Relaxed crystal structures

NaIr2As2 (I4/mmm), relaxed in r2SCAN:
{"group": "I4/mmm", "cell": {"a": 4.011, "c": 12.31}, "sites": [["Na", "2a", 0, 0, 0], ["Ir", "4d", 0, 0.5, 0.25], ["As", "4e", 0, 0, 0.3634]]}

NaRu2As2 (I4/mmm), relaxed in r2SCAN:
{"group": "I4/mmm", "cell": {"a": 4.149, "c": 10.411}, "sites": [["Na", "2a", 0, 0, 0], ["Ru", "4d", 0, 0.5, 0.25], ["As", "4e", 0, 0, 0.3668]]}
